Relaxed point defects in GaTe (C2/m)

Each is one defect in a periodic cell, named by the atoms that it adds and removes. Nearby atoms may have rearranged, and its site needn't be the most stable one. Unless it was free, the lattice is the bulk crystal's, which may come from another functional.

One interstitial Ag atom (AgGa24Te24, charge +3), relaxed in r2SCAN+rVV10:
49
Lattice="-8.7972 6.1258 0.063 -2.7093 4.0839 10.1894 8.7972 10.2096 -0.063" pbc="T T T"
Te 2.624 14.265 0.447
Te 2.619 6.134 0.451
Te -6.153 8.17 0.473
Te 2.595 10.205 0.466
Ga 0.932 4.085 0.746
Ga -7.836 6.132 0.788
Ga 0.899 8.165 0.809
Ga 0.908 12.251 0.833
Ga 3.386 6.129 2.978
Ga -5.315 8.17 2.972
Ga 3.342 10.162 2.996
Ga 3.367 14.339 2.986
Te -0.133 4.095 3.247
Te -0.118 16.323 3.234
Te -3.694 6.123 3.334
Te -0.212 8.172 3.283
Te -3.708 10.244 3.346
Te -0.191 12.265 3.305
Te 4.984 12.251 3.306
Te -3.735 14.308 3.364
Ga 1.264 6.156 4.197
Ga -7.418 8.184 4.205
Ga 1.221 10.201 4.215
Ga 1.267 14.269 4.235
Ag -1.349 18.164 5.114
Ga -3.96 6.134 5.953
Ga -3.922 10.199 5.974
Ga 4.698 12.235 5.968
Ga -3.993 14.236 5.979
Te 1.026 6.101 6.82
Te 0.994 10.169 6.844
Te 0.983 14.297 6.848
Te -2.57 4.062 6.909
Te -2.51 8.143 6.889
Te -7.677 8.161 6.87
Te -2.505 12.238 6.908
Te -2.605 16.29 6.961
Ga -6.063 6.074 7.193
Ga -6.044 10.26 7.195
Ga 2.602 12.241 7.208
Ga -6.105 14.284 7.213
Ga 5.155 14.297 9.346
Ga -3.614 8.167 9.36
Ga -3.61 12.254 9.385
Ga -3.66 16.346 9.475
Te -5.321 6.144 9.732
Te -5.308 10.213 9.724
Te 3.449 12.276 9.707
Te -5.335 14.286 9.74

One interstitial Ag atom (AgGa24Te24, charge -1), loosely relaxed in r2SCAN+rVV10:
49
Lattice="-8.7972 6.1258 0.063 -2.7093 4.0839 10.1894 8.7972 10.2096 -0.063" pbc="T T T"
Te 2.583 14.264 0.098
Te 2.571 6.14 0.517
Te -6.126 8.226 0.493
Te 2.618 10.159 0.566
Ga -7.81 6.15 0.729
Ga 0.89 4.078 0.775
Ga 0.954 12.24 0.819
Ga 0.861 8.179 0.867
Ga 3.398 14.464 2.684
Ga -5.204 8.301 3.016
Ga 3.395 10.219 3.095
Ga -5.396 12.244 3.121
Te 5.095 12.253 3.161
Te -0.144 4.021 3.254
Te -3.587 6.228 3.269
Te -0.144 8.179 3.348
Te -3.552 10.347 3.327
Te 0.592 16.126 3.301
Te 0.083 12.348 3.355
Te -3.705 14.301 3.412
Ag -1.864 16.592 4.139
Ga 1.265 6.079 4.229
Ga -7.289 8.247 4.239
Ga 1.316 10.198 4.337
Ga 2.035 13.789 4.65
Ga 4.191 12.519 5.728
Ga -4.194 6.091 5.861
Ga -4.04 10.232 5.946
Ga -4.142 14.295 6.031
Te -2.798 4.015 6.825
Te -2.675 8.102 6.83
Te -7.884 8.155 6.809
Te 0.872 6.032 6.854
Te -2.609 12.265 6.919
Te -2.892 16.469 6.865
Te 0.828 10.118 6.957
Ga 2.538 8.093 7.143
Ga -6.172 10.165 7.122
Te 0.759 14.298 7.099
Ga -6.267 6.044 7.161
Ga 2.45 12.223 7.432
Ga -3.626 8.145 9.324
Ga 5.13 14.32 9.304
Ga -3.629 12.236 9.391
Ga -3.636 16.306 9.449
Te -5.361 6.151 9.684
Te -5.328 10.193 9.662
Te -5.354 14.268 9.726
Te 3.508 12.26 9.887

One interstitial Ag atom (AgGa24Te24, charge -3), loosely relaxed in r2SCAN+rVV10:
49
Lattice="-8.7972 6.1258 0.063 -2.7093 4.0839 10.1894 8.7972 10.2096 -0.063" pbc="T T T"
Te 2.532 10.183 0.393
Te 2.457 14.312 0.363
Te 2.631 6.134 0.53
Te -6.2 8.166 0.525
Ga 0.908 4.1 0.768
Ga -8.012 6.196 0.821
Ga 0.855 8.143 0.792
Ga 0.864 12.221 0.946
Te 5.111 12.307 2.738
Ga 3.424 10.251 2.875
Ga 3.34 14.41 2.89
Ga -5.321 8.254 3.064
Te -3.669 6.184 3.221
Ga -5.291 12.331 3.162
Te -0.122 4.113 3.252
Te -0.077 8.172 3.295
Te -3.6 10.268 3.309
Te 0.039 16.283 3.324
Te -0.047 12.272 3.428
Te -3.663 14.4 3.483
Ga 1.353 6.125 4.191
Ga -7.453 8.175 4.216
Ga 1.42 10.23 4.323
Ga 2.069 13.38 4.686
Ag 6.674 11.268 4.802
Ga 3.928 11.857 5.506
Ga -4.103 5.992 5.842
Ga 4.475 9.416 5.806
Ga -3.884 10.173 5.96
Te -2.977 3.727 6.693
Te -2.576 7.967 6.804
Te -7.832 8.188 6.835
Te 0.777 10.057 6.911
Te -7.69 12.208 6.88
Te -2.625 12.23 6.85
Te 0.919 14.226 6.94
Ga -6.228 6.048 6.997
Ga -6.043 10.125 7.045
Ga -6.028 14.346 7.147
Te -2.22 16.139 7.411
Ga 2.583 12.082 7.537
Ga 5.104 14.247 9.197
Ga -3.581 8.107 9.273
Ga -3.582 12.206 9.271
Te -5.349 6.134 9.511
Te -5.282 10.157 9.613
Ga -3.679 16.35 9.58
Te -5.315 14.246 9.731
Te 3.492 12.264 10.072

One interstitial Ag atom (AgGa24Te24, charge -2, atomic moments summing to 0.6 μB), loosely relaxed in r2SCAN+rVV10:
49
Lattice="-8.7972 6.1258 0.063 -2.7093 4.0839 10.1894 8.7972 10.2096 -0.063" pbc="T T T"
Te 2.59 14.224 0.09
Te -6.093 8.247 0.447
Te 2.576 6.175 0.502
Te 2.6 10.17 0.547
Ga 0.916 4.091 0.723
Ga -7.749 6.153 0.713
Ga 0.919 12.239 0.822
Ga 0.844 8.195 0.852
Ag 6.801 10.141 2.054
Ga 3.454 14.381 2.674
Ga -5.247 8.287 2.997
Ga 3.37 6.131 3.058
Ga 3.391 10.257 3.09
Te 5.191 12.184 3.096
Te -0.163 4.02 3.176
Te -3.599 6.223 3.215
Te 0.488 16.14 3.246
Te -0.152 8.181 3.322
Te -3.589 10.353 3.322
Te 0.059 12.344 3.358
Te -3.76 14.297 3.501
Ga 1.228 6.067 4.205
Ga -7.361 8.219 4.188
Ga 1.302 10.213 4.33
Ga 2.077 13.72 4.63
Ga 4.216 12.404 5.709
Ga -4.163 6.096 5.805
Ga -4.046 10.255 5.935
Ga -4.151 14.341 6.112
Te -2.794 4.001 6.724
Te 0.863 6.028 6.84
Te -2.658 8.123 6.772
Te -7.887 8.154 6.79
Te 0.765 10.116 6.918
Te -2.631 12.285 6.942
Te -2.842 16.47 6.911
Te 0.81 14.286 7.024
Ga -6.248 6.051 7.074
Ga -6.181 10.162 7.097
Ga 2.497 8.128 7.162
Ga 2.523 12.177 7.495
Ga 5.248 14.363 9.234
Ga -3.591 8.179 9.266
Ga -3.667 12.274 9.406
Ga -3.649 16.365 9.444
Te -5.306 6.171 9.573
Te -5.33 10.194 9.641
Te -5.383 14.321 9.752
Te 3.609 12.4 10.036

One interstitial Ag atom (AgGa48Te48, atomic moments summing to 0.6 μB), relaxed in r2SCAN+rVV10:
97
Lattice="-8.7972 10.2096 0.063 -11.5065 -2.0419 10.2524 6.0879 10.2096 10.1263" pbc="T T T"
Ga -7.912 10.212 0.902
Ga -5.37 4.092 3.106
Ga -5.384 8.178 3.102
Te -3.664 2.048 3.298
Te -0.192 4.063 3.32
Te -3.679 6.141 3.283
Te -8.949 6.122 3.382
Te -8.968 10.186 3.375
Ga -7.48 4.082 4.301
Ga -7.489 8.16 4.3
Ga -7.525 12.232 4.309
Ga -3.98 2.041 5.928
Ga -3.993 6.14 5.914
Ga -12.781 8.167 6.021
Ga -3.996 10.216 5.954
Ga -4.02 14.292 6.02
Te -2.517 4.094 6.801
Te -2.52 8.176 6.845
Te -7.798 -0.012 6.918
Te -7.807 4.074 6.931
Te -11.334 6.119 6.946
Te 0.939 6.115 6.906
Te -7.799 8.168 6.927
Te -11.314 10.209 6.918
Te 0.981 10.21 6.863
Te -7.811 12.23 6.937
Te -2.544 12.248 6.901
Ga -6.098 2.037 7.113
Ga -6.102 6.111 7.116
Ga 2.651 8.144 7.129
Ga -14.888 8.165 7.214
Ga -6.099 10.199 7.152
Ga -6.141 14.289 7.188
Ga -3.49 4.081 9.304
Ga -3.534 8.188 9.338
Ga -12.391 2.033 9.425
Ga -12.378 6.113 9.428
Ga -12.345 10.183 9.405
Ga -3.588 12.252 9.381
Ga -3.591 16.329 9.387
Te 3.498 12.245 9.619
Te -5.238 2.054 9.662
Te -14.091 4.08 9.744
Te -5.223 6.112 9.659
Te 3.5 8.16 9.658
Te -5.275 10.197 9.687
Te -5.3 14.292 9.72
Te -14.074 8.168 9.754
Te -0.089 10.226 10.699
Te -0.111 14.296 10.701
Te -8.911 4.074 10.794
Te -17.712 6.133 10.822
Te -8.903 8.151 10.768
Te -17.721 10.216 10.813
Te -8.856 12.224 10.751
Te -8.846 16.362 10.76
Ga -1.783 8.177 11.015
Ga -1.808 12.255 11.028
Ga -10.515 14.299 11.032
Ga -1.812 16.337 11.033
Ga -10.632 2.04 11.095
Ga -10.618 6.116 11.097
Ga -10.593 10.207 11.08
Ag -5.151 4.103 11.884
Ga 0.726 10.223 13.23
Ga -8.127 8.205 13.307
Ga -8.038 12.236 13.289
Ga -8.045 16.353 13.295
Ga -8.169 4.084 13.36
Ga -16.935 10.181 13.352
Te -2.845 8.158 13.486
Te -11.669 10.219 13.548
Te -6.353 10.175 13.52
Te -2.85 12.248 13.507
Te -11.531 14.289 13.537
Te -6.366 14.296 13.515
Te -6.364 18.395 13.525
Te -11.703 6.127 13.564
Te -6.45 6.137 13.589
Te -15.195 8.179 13.579
Te -15.245 12.237 13.632
Ga -1.386 10.205 14.416
Ga -10.286 4.075 14.531
Ga -10.237 8.158 14.492
Ga -10.14 12.187 14.499
Ga -10.142 16.385 14.503
Ga -6.701 10.197 16.145
Ga -6.705 14.288 16.14
Ga -6.73 6.123 16.224
Te -5.244 8.166 17.092
Te -10.517 12.238 17.117
Te -5.25 12.244 17.073
Te -10.507 16.339 17.116
Te -14.049 14.289 17.156
Ga -8.812 10.196 17.332
Ga -8.815 14.282 17.331
Ga -6.306 8.159 19.566
